Relaxed surfaces of GaAg3In8 (C2)

Miller indices refer to the conventional cell with roughly a = 6.8 Å, b = 12.2 Å, c = 6.8 Å, beta = 90.0°. A slab's termination, or an adsorbate's site, needn't be the most stable one. Unless it was free, the lattice is the bulk crystal's, which may come from another functional.

A (111) slab (9 Ag, 3 Ga and 24 In atoms), relaxed in r2SCAN with the first 12 atoms held:
36
Lattice="6.9971 0 0 -3.2777 8.9664 0 0 0 26.7442" pbc="T T F"
In 4.895 3.332 11.666
In 5.85 0.595 11.775
In 1.859 0.672 12.805
In 0.189 5.192 12.847
In 3.187 6.316 13.054
Ga 2.448 3.453 13.42
Ag 0.819 7.939 13.425
Ag 4.878 4.341 14.435
Ag 3.377 8.875 14.492
In 4.205 1.502 14.829
In -1.426 7.105 15.04
In 0.18 2.671 15.078
In 1.024 0.3 7.04
In -1.133 6.494 7.647
In 1.894 5.786 8.237
In 3.481 1.327 8.431
In -0.57 2.432 8.455
Ag 4.13 4.134 8.894
Ga 2.514 8.519 8.944
Ag -0.314 4.93 10.016
Ag 1.198 0.438 10.081
In 4.202 6.602 10.371
In 1.895 3.225 10.529
In 0.24 7.729 10.588
In 1.621 7.204 16.076
In 2.595 4.473 16.187
In -1.404 4.581 17.239
In 0.253 0.173 17.323
In 3.132 1.254 17.598
Ag 0.83 2.913 17.923
Ga -0.771 7.381 17.876
Ag 1.654 8.267 18.745
Ag 3.393 3.821 18.909
In 1.031 5.478 19.098
In 5.565 2.031 19.347
In 3.965 6.595 19.37

A (111) slab (9 Ag, 3 Ga and 24 In atoms), relaxed in r2SCAN with the first 12 atoms held:
36
Lattice="6.9971 0 0 -3.2777 8.9664 0 0 0 26.7682" pbc="T T F"
In 3.483 1.28 11.708
In 1.875 5.727 11.666
In -0.516 2.404 11.915
Ag 4.113 4.028 12.285
Ga 2.464 8.507 12.281
Ag 1.175 0.429 13.296
Ag -0.326 4.963 13.353
In 4.222 6.557 13.69
In 1.868 3.194 13.901
In 0.196 7.725 13.939
In 4.895 3.332 14.993
In 5.85 0.595 15.102
In 5.179 1.796 7.33
In 3.49 6.291 7.59
In -0.587 7.376 7.627
Ga -1.227 4.502 7.784
Ag 0.365 0.086 7.935
Ag 2.93 1.011 8.848
Ag 1.141 5.449 8.862
In 0.591 2.654 9.159
In 3.458 3.739 9.44
In 1.819 8.24 9.514
In -1.189 5.561 10.576
In -2.078 8.341 10.617
In 1.819 0.669 16.196
In 0.226 5.21 16.23
In 3.201 6.312 16.423
Ga 2.484 3.439 16.598
Ag 0.797 8.02 16.739
Ag 4.918 4.321 17.696
Ag 3.347 8.826 17.914
In 4.214 1.462 18.44
In 0.215 2.629 18.44
In -1.43 7.078 18.492
In 1.624 6.8 19.302
In 2.684 3.905 19.508

A (021) slab (9 Ag, 3 Ga and 24 In atoms), relaxed in r2SCAN with the first 12 atoms held:
36
Lattice="6.7893 0 0 -3.3613 9.1067 0 0 0 26.6824" pbc="T T F"
In 1.083 3.227 11.732
Ag 3.411 1.489 12.193
In -1.687 8.303 12.21
In 1.774 8.299 12.207
Ga 0.033 5.961 12.284
In 4.412 4.19 12.65
In 2.444 5.768 14.082
Ag 0.033 4.093 14.342
In 1.688 1.699 14.48
In 5.149 1.695 14.477
Ag 3.445 8.451 14.558
In -1.016 6.776 14.951
In -1.83 7.84 7.269
In 4.971 3.467 7.511
Ga -0.035 1.108 7.646
In 1.733 3.478 7.593
Ag -0.017 5.711 7.675
In 1.22 8.411 8.083
In 2.384 0.881 9.465
In 1.767 5.856 9.902
Ag 3.469 8.229 9.908
In -1.729 5.847 9.966
Ag 3.416 3.495 10.056
In 5.727 1.798 10.304
In 1.138 8.208 16.308
Ga 3.337 1.811 16.735
In 5.124 4.116 16.748
In 1.711 4.163 16.734
Ag 3.444 6.435 16.673
In 0.728 0.052 17.361
Ag -0.042 8.94 18.766
In 5.428 1.73 18.887
Ag 0.034 4.246 19.05
In -1.623 6.547 18.996
In 1.728 6.592 19.097
In 1.914 2.204 19.454

A (11-1) slab (9 Ag, 3 Ga and 24 In atoms), relaxed in r2SCAN with the first 12 atoms held:
36
Lattice="6.9971 0 0 3.31 9.0049 0 0 0 26.7053" pbc="T T F"
In 5.178 8.323 11.647
In 3.49 3.79 11.7
In 8.205 7.258 11.923
Ag 4.113 1.027 12.269
Ga 5.758 5.533 12.265
Ag 6.671 0.087 13.332
Ag 8.188 4.64 13.275
In 5.866 2.869 13.669
In 1.875 1.857 13.876
In 3.499 6.323 13.917
In 7.532 8.96 14.956
In 6.497 6.261 15.058
In 6.779 7.688 7.328
In 1.092 2.162 7.602
Ga 5.748 0.317 7.728
In 5.158 3.124 7.653
Ag 7.333 4.952 7.937
Ag 4.479 8.56 8.774
Ag 2.844 3.98 8.926
In 9.178 6.777 9.149
In 5.051 5.814 9.424
In 3.465 1.153 9.484
In 6.418 1.107 10.546
In 7.44 3.845 10.601
In 1.846 4.389 16.141
In 4.846 3.432 16.247
In 3.553 8.972 16.184
Ga 2.492 1.652 16.658
Ag 4.127 6.171 16.79
Ag 4.881 0.908 17.646
Ag 6.648 5.181 17.812
In 8.779 7.109 18.008
In 7.186 2.421 18.444
In 5.803 7.9 18.425
In 4.45 3.993 19.288
In 2.744 1.557 19.654

A (131) slab (12 Ag, 4 Ga and 32 In atoms), relaxed in r2SCAN with the first 22 atoms held:
48
Lattice="9.5467 0 0 -2.3398 9.445 0 0 0 25.5943" pbc="T T F"
In -0.007 3.789 10.484
In 4.811 3.823 10.454
Ag 0 0.87 10.719
Ag 4.773 0.972 10.839
In 3.355 7.679 11.231
In 6.254 7.59 11.307
Ga 2.402 4.861 11.709
Ag 7.176 4.868 11.718
In 2.358 1.963 12.036
In 7.189 1.994 12.01
In -0.033 6.512 12.179
In 4.838 5.059 13.415
In 4.736 0.134 13.591
In 0.007 0.169 13.562
Ag 2.402 6.661 13.827
Ag 7.176 6.763 13.947
In 8.097 4.025 14.338
In 1.449 3.935 14.414
Ag 2.371 1.214 14.826
Ga 7.144 1.206 14.817
In 0.044 7.785 15.117
In 4.76 7.754 15.143
In 7.244 3.068 7.215
In 0.144 7.388 7.328
Ag 4.897 4.533 7.747
Ag 0.029 4.58 7.734
In 4.807 7.331 7.835
In 0.827 1.877 7.923
In 4.023 1.857 7.969
Ga 7.332 8.599 8.478
Ag 2.386 8.579 8.623
In 2.43 5.549 8.797
In 7.276 5.728 8.922
In 7.147 0.719 8.974
In 0.08 8.742 10.305
In 4.727 2.813 15.269
In 0.06 1.326 16.704
In 7.127 5.886 16.702
In 2.41 6.043 16.788
Ag 7.122 2.968 16.925
Ag 2.449 3.068 17.044
In 3.217 0.328 17.606
In 6.37 0.339 17.72
In -0.002 4.244 17.765
Ga -0.016 7.092 17.883
Ag 4.788 7.054 17.895
In 4.802 4.216 18.143
In 7.144 8.434 18.498

A (13-1) slab (12 Ag, 4 Ga and 32 In atoms), relaxed in r2SCAN with the first 22 atoms held:
48
Lattice="9.594 0 0 2.3518 9.418 0 0 0 25.5863" pbc="T T F"
In 9.589 0.192 10.426
In 4.833 0.148 10.463
Ag 7.18 6.662 10.694
Ag 2.383 6.764 10.814
In 3.352 4.011 11.182
In 6.242 3.928 11.253
Ga 2.414 1.228 11.682
Ag 7.211 1.235 11.691
In 4.804 7.757 12.009
In 9.556 7.79 11.981
In 9.545 2.889 12.184
In 4.877 1.465 13.402
In 7.175 5.981 13.527
In 2.419 5.938 13.564
Ag 2.414 3.033 13.795
Ag 7.211 3.136 13.915
In 8.18 0.383 14.283
In 1.476 0.299 14.354
Ag 4.797 7.024 14.792
Ga 9.594 7.017 14.783
In 9.632 4.128 15.11
In 4.79 4.162 15.082
In 4.657 8.907 7.121
In 9.539 3.743 7.353
Ag 9.521 0.887 7.678
Ag 4.68 0.928 7.756
In 4.79 3.724 7.848
In 11.054 7.594 7.941
In 7.821 7.655 7.862
Ag 2.303 4.934 8.562
Ga 7.265 4.942 8.56
In 7.166 1.915 8.773
In 2.279 2.064 8.867
In 4.719 6.599 8.951
In 9.625 5.129 10.306
In 7.162 8.611 15.242
In 2.603 2.256 16.588
In 2.5 7.212 16.694
In 7.29 2.373 16.763
Ag 9.599 8.799 16.849
Ag 4.905 8.849 17.063
In 5.718 6.112 17.523
In 8.895 6.119 17.663
In 9.664 0.638 17.837
Ag 9.774 3.424 17.809
Ga 4.934 3.394 17.928
In 4.969 0.532 18.151
In 2.569 4.792 18.352

A (110) slab (6 Ag, 2 Ga and 16 In atoms), relaxed in r2SCAN with the first 11 atoms held:
24
Lattice="6.7452 0 0 -0.0168 6.9971 0 0 0 25.1145" pbc="T T F"
In 1.061 5.852 10.248
Ag 3.373 4.105 10.409
In 1.694 1.863 11.07
In 5.073 1.864 11.068
Ag 3.373 6.663 11.829
In 5.685 4.892 11.978
In 2.407 4.211 13.137
Ga 0.017 2.448 13.372
In 1.706 0.184 14.097
In 5.085 0.185 14.094
Ag 0.017 4.878 14.721
In 2.159 0.423 7.315
Ga 0.057 5.557 7.535
In 4.955 3.314 8.07
In 1.733 3.364 8.11
Ag 6.63 1.156 8.828
In 4.372 6.379 8.87
In 4.451 3.217 14.904
Ag 3.357 0.9 16.31
In 1.136 2.679 16.327
In 1.611 5.797 17.066
In 5.284 5.78 17.143
Ag 3.485 3.68 17.525
In 5.575 1.787 17.81

A (001) slab (12 Ag, 4 Ga and 32 In atoms), relaxed in r2SCAN:
48
Lattice="6.7893 0 0 0 12.2369 0 0 0 27.8902" pbc="T T F"
Ga 0.103 1.47 7.533
Ag 0.364 11.061 7.767
In 2.892 0.165 7.903
In 4.948 6.179 8.482
In 4.906 3.104 8.704
In 1.8 3.171 8.93
In 1.823 8.991 8.899
In 5.209 9.232 8.862
In 2.102 6.083 9.469
In 5.559 0.105 9.687
Ag 6.645 4.614 10.524
Ag 6.7 7.488 10.639
Ag 3.366 10.727 10.583
Ag 3.269 1.417 10.676
In 4.309 6.087 11.55
In 1.021 12.142 11.523
In 5.055 3.019 12.24
In 1.675 9.114 12.232
In 1.61 3.062 12.253
In 5.141 9.179 12.258
In 1.057 6.051 12.833
In 4.428 12.172 12.928
Ga 0.031 1.395 13.936
Ag 3.398 4.683 13.918
Ga 3.43 7.514 13.954
Ag 0.063 10.802 13.972
In 5.822 6.054 14.962
In 2.404 12.169 15.057
In 5.109 3.061 15.632
In 1.851 9.18 15.637
In 1.786 2.996 15.659
In 5.196 9.137 15.65
In 5.941 12.206 16.34
In 2.44 6.023 16.367
Ag 0.193 7.536 17.214
Ag 3.55 1.37 17.252
Ag 0.095 4.609 17.307
Ag 3.605 10.733 17.366
In 4.692 6.224 18.204
In 1.36 12.202 18.421
In 1.638 2.873 18.992
In 5.042 3.114 19.028
In 1.662 9.29 18.96
In 5.344 9.223 19.186
In 5.302 0.061 19.409
In 0.569 6.284 19.988
Ag 3.098 4.943 20.123
Ga 3.359 7.588 20.357

A (010) slab (12 Ag, 4 Ga and 32 In atoms), relaxed in r2SCAN with the first 20 atoms held:
48
Lattice="6.7893 0 0 0.0667 13.4902 0 0 0 26.6483" pbc="T T F"
In 1.674 1.686 11.69
In 5.135 1.681 11.69
In 1.688 5.065 11.69
In 5.149 5.059 11.69
In 1.707 8.431 11.69
In 5.168 8.426 11.69
In 1.721 11.81 11.69
In 5.182 11.804 11.69
Ga 3.395 0 13.318
Ag 0.017 3.373 13.33
Ga 3.428 6.745 13.318
Ag 0.05 10.118 13.33
In 2.345 2.395 14.746
In 4.478 4.35 14.746
In 2.378 9.141 14.746
In 4.511 11.095 14.746
In 5.805 1.065 14.779
In 1.017 5.68 14.779
In 5.839 7.811 14.779
In 1.051 12.425 14.779
Ga 0.013 0.182 7.044
Ag 3.371 10.127 7.522
In 0.949 11.273 8.347
In 5.437 2.199 8.439
In 2.229 1.166 8.538
In 5.734 8.931 8.549
In 4.561 12.527 8.477
In 1.029 4.333 8.623
In 4.643 5.515 8.6
In 2.362 7.68 8.553
Ag 0.067 6.746 9.979
Ag 3.379 3.36 10.062
Ag 6.854 13.485 10.103
Ag 3.436 10.144 10.254
Ag 3.47 6.74 16.043
Ag 3.326 0.026 16.075
Ag 0.022 3.344 16.295
Ag 6.838 10.105 16.258
Ag 2.447 2.497 17.659
In 1.633 8.233 17.74
In 5.074 1.585 17.799
In 1.608 5.181 17.822
In 4.626 8.911 17.818
In 2.303 11.214 17.777
In 5.277 11.961 17.762
In 4.56 4.588 17.864
In 0.949 0.291 18.342
Ga 6.099 6.733 18.546

A (221) slab (12 Ag, 4 Ga and 32 In atoms), relaxed in r2SCAN with the first 18 atoms held:
48
Lattice="6.9971 0 0 -3.2615 14.7154 0 0 0 25.2489" pbc="T T F"
In 4.222 5.979 10.69
In 4.895 2.511 10.953
Ag 4.894 8.804 11.176
In -1.403 14.347 11.231
In 0.196 7.017 11.282
Ag 0.835 12.539 11.305
In 0.189 3.924 12.642
In -1.409 11.254 12.592
Ag 3.393 13.106 12.606
Ga 2.448 2.093 12.661
In 2.572 8.414 12.947
In 3.187 4.933 13.18
In 0.944 14.523 13.411
In 1.617 11.055 13.674
Ag 4.878 2.632 13.897
In 0.18 0.845 14.003
Ag 0.819 6.367 14.027
In -1.419 8.175 13.952
Ga 2.41 14.148 7.3
In 3.536 1.38 7.632
In -1.086 6.47 7.811
In 4.273 12.167 7.815
In 6.398 2.37 7.898
In 4.646 9.221 8.173
In 1.913 5.899 8.404
Ag 1.152 0.224 8.507
Ag 4.142 4.11 8.515
In 0.124 12.967 8.507
In 0.143 10.083 9.839
In 1.891 2.835 9.896
Ag -0.319 4.569 9.871
Ga 2.43 8.273 9.877
In 2.556 14.538 10.203
In 3.164 11.088 10.444
Ag 3.392 6.858 15.313
In 4.141 12.487 15.332
In 5.554 5.088 15.405
Ga -0.647 10.544 15.485
In 2.633 2.699 15.795
In 0.028 13.305 15.969
In 1.009 8.285 16.359
In 3.998 9.383 16.477
Ag 1.823 11.185 16.533
Ag 1.14 0.324 16.636
In 6.079 2.316 16.599
In 1.309 5.197 16.674
Ag 3.841 0.858 17.497
In 2.646 13.688 17.812

A (22-1) slab (12 Ag, 4 Ga and 32 In atoms), relaxed in r2SCAN with the first 18 atoms held:
48
Lattice="6.9971 0 0 3.3262 14.7624 0 0 0 25.3054" pbc="T T F"
In 9.176 12.928 10.771
In 6.481 1.818 11.074
In 3.49 4.626 11.329
Ga 5.758 6.459 11.343
Ag 2.984 10.173 11.288
In 5.185 12.025 11.274
In 1.868 0.346 12.625
Ag 8.188 5.911 12.575
Ag 4.113 2.163 12.704
In 3.499 7.709 12.68
In 7.532 10.537 12.877
In 8.221 14.176 13.209
In 5.866 4.341 13.484
In 6.497 7.994 13.787
Ag 6.671 1.587 14.001
In 1.875 3.439 13.986
In 3.506 10.801 14.041
Ga 5.774 12.634 14.055
Ag 7.271 4.721 7.505
In 5.149 2.831 7.685
In 3.734 12.554 7.712
In 2.114 6.799 7.896
In 1.054 1.928 7.984
In 2.542 9.74 8.233
Ga 5.723 0.081 8.461
In 5.039 6.088 8.51
In 6.748 13.099 8.541
Ag 2.855 4.065 8.611
In 5.133 8.967 9.812
Ag 4.488 14.501 9.88
In 3.523 1.385 9.967
Ag 7.416 10.752 9.976
In 7.461 4.425 10.283
In 8.116 8 10.522
Ag 8.226 12.153 15.229
In 2.009 6.49 15.32
Ag 4.232 8.466 15.49
In 3.487 13.862 15.505
In 4.041 1.508 15.635
In 4.915 5.757 15.9
In 8.871 9.619 16.445
In 5.909 10.626 16.456
In 0.652 2.021 16.651
Ag 6.782 7.752 16.672
Ga 2.754 4.009 16.768
In 6.237 13.727 16.789
Ag 5.286 3.379 17.314
In 7.439 5.179 17.812

A (201) slab (24 Ag, 8 Ga and 64 In atoms), relaxed in r2SCAN with the first 36 atoms held:
96
Lattice="9.7072 0 0 -3.9887 19.0003 0 0 0 26.5532" pbc="T T F"
In -1.916 9.404 11.352
In -3.91 18.904 11.352
In 7.065 2.156 11.629
In 5.071 11.656 11.629
Ag 4.185 2.753 11.757
Ga 5.937 4.91 11.757
Ag 2.191 12.253 11.757
Ga 3.943 14.411 11.757
In 3.009 5.448 11.886
In 1.015 14.949 11.886
In 0.246 7.649 12.163
In -1.748 17.149 12.163
In 4.847 0.011 12.489
In -0.977 4.74 12.545
In 2.853 9.511 12.489
In -2.971 14.24 12.545
Ag -0.264 2.049 13.277
Ag 5.605 9.278 13.277
Ag -2.259 11.55 13.277
Ag 3.61 18.779 13.277
In 2.515 1.905 14.008
In 0.521 11.405 14.008
In 6.398 6.633 14.064
In 4.404 16.133 14.064
In 5.11 3.7 14.39
In 3.116 13.2 14.39
In 2.39 5.951 14.667
In 0.395 15.452 14.667
Ag -0.49 6.548 14.796
Ga 1.262 8.706 14.796
Ag -2.485 16.049 14.796
Ga -0.733 18.206 14.796
In -1.666 9.244 14.925
In -3.661 18.744 14.925
In 7.273 1.944 15.201
In 5.278 11.444 15.201
Ag 5.524 1.483 7.627
Ag 7.239 3.717 7.768
In 0.329 3.755 7.933
In 2.146 17.725 7.917
In 2.55 5.822 8.018
In -1.646 13.162 8.05
In 4.172 8.445 8.071
In 0.061 7.793 8.327
In 0.871 14.96 8.267
Ga 1.033 1.087 8.725
In 5.719 11.165 8.704
Ag 6.936 8.52 8.802
Ga -0.967 10.537 8.769
In -2.035 17.357 8.775
Ag 4.896 17.629 8.811
In 7.971 1.281 8.929
In 4.68 3.941 9
In 3.154 13.071 9.024
In 5.558 14.898 9.32
In 7.512 5.818 9.522
In 1.837 10.409 9.466
In 3.715 0.896 9.601
Ag 0.428 17.196 10.233
Ag 0.588 5.495 10.289
Ag 2.402 7.742 10.281
Ag -1.384 14.931 10.276
In 1.369 2.835 11.014
In 5.19 7.592 10.988
In -0.581 12.284 11.032
In 3.184 17.064 10.982
In 0.152 3.816 15.52
In -1.877 13.337 15.537
In 2.012 18.059 15.55
In 4.051 8.485 15.584
Ag 2.919 3.563 16.255
Ag 4.747 5.796 16.284
Ag 0.877 13.128 16.298
Ag 2.73 15.382 16.345
In 7.508 5.624 16.972
In 1.67 10.428 17.022
In 5.487 15.432 17.086
In 3.615 0.88 17.198
In -1.919 17.3 17.547
In 0.537 7.294 17.552
In 7.128 10.029 17.621
Ag 6.409 0.947 17.75
In 3.438 12.986 17.729
Ga 8.197 2.983 17.77
Ag 4.38 10.33 17.752
In 9.217 0.137 17.86
Ga 6.282 12.726 17.854
In 5.294 3.577 18.232
In 0.332 15.341 18.227
In 1.234 2.767 18.431
In 2.751 5.5 18.495
In 2.748 17.244 18.536
In 4.918 7.629 18.613
In -0.69 12.507 18.703
Ag 7.709 7.604 18.891
Ag -0.154 9.736 18.935

A (130) slab (9 Ag, 3 Ga and 24 In atoms), relaxed in r2SCAN with the first 15 atoms held:
36
Lattice="6.7452 0 0 -0.0504 11.8805 0 0 0 24.2775" pbc="T T F"
Ag 3.322 7.996 10.072
In 4.288 10.725 10.085
Ag 6.728 0.451 10.696
In 1.01 9.591 10.805
In 1.656 2.757 11.307
In 5.034 2.76 11.305
Ga 6.712 5.08 11.811
In 5.634 7.894 11.824
In 2.357 6.725 12.488
Ag 3.322 9.503 12.58
In 1.627 11.785 13.021
In 5.006 11.787 13.019
Ag 3.356 2.176 13.568
In 4.321 4.906 13.581
Ag 6.712 6.512 14.193
Ag 0.047 6.424 7.609
In 1.826 8.665 7.612
In 4.969 8.561 7.709
In 0.632 3.45 7.817
In 5.244 1.322 8.163
Ga -0.032 10.796 8.271
In 2.235 0.612 8.811
Ag 3.328 3.28 9.034
In 4.954 5.604 9.519
In 1.829 5.671 9.6
In 0.901 3.78 14.429
In 5.132 8.781 14.762
In 1.559 8.88 14.826
Ga 6.675 11.197 15.314
In 5.493 1.955 15.577
Ag 3.329 3.804 16.048
In 1.939 1.249 16.086
In 5.165 5.927 16.649
In 1.575 6.061 16.641
In 4.088 11.031 16.698
Ag 3.379 8.201 16.844

A (20-1) slab (12 Ag, 4 Ga and 32 In atoms), relaxed in r2SCAN with the first 16 atoms held:
48
Lattice="9.7305 0 0 -2.0361 9.5151 0 0 0 26.4435" pbc="T T F"
In -0.432 8.251 11.103
In 8.435 1.038 11.457
In 1.339 2.846 11.673
In 5.205 7.587 11.734
Ga 4.14 2.674 12.463
Ag 5.888 4.835 12.463
In -1.008 4.744 13.191
In 2.858 9.485 13.253
In 1.641 6.531 13.468
In -1.216 8.885 13.823
Ag -0.204 2.095 13.976
Ag 5.651 9.336 13.976
In 6.647 2.526 14.129
In 3.747 4.828 14.484
In 6.382 6.636 14.699
In 2.554 1.863 14.76
In 0.989 9.118 7.614
In 2.892 2.856 7.795
In 4.839 5.259 7.82
In 8.189 1.165 7.935
Ag 5.356 1.483 8.034
Ag 7.149 3.798 8.005
In 1.815 6.237 8.295
In 4.164 8.291 8.595
In 0.144 3.733 8.692
Ag 0.964 0.98 9.367
Ga 6.901 8.358 9.474
In 7.577 5.69 10.132
In 3.735 0.892 10.382
In 6.261 2.757 10.501
In 3.544 5.002 10.675
Ag 2.459 7.74 10.946
Ag 0.623 5.539 10.957
Ga -0.547 6.545 15.376
Ag 1.199 8.633 15.43
In 0.161 3.888 16.176
In 4.019 8.526 16.257
In 8.866 0.52 16.526
In 5.649 3.267 16.843
Ag 2.843 3.67 17.027
Ag 4.741 5.909 16.963
In 1.902 6.415 17.401
In 3.701 0.92 17.688
In 7.554 5.721 17.709
In -0.641 8.332 17.8
Ag 8.133 2.892 18.126
Ga 6.438 0.912 18.288
In 1.021 1.995 18.765
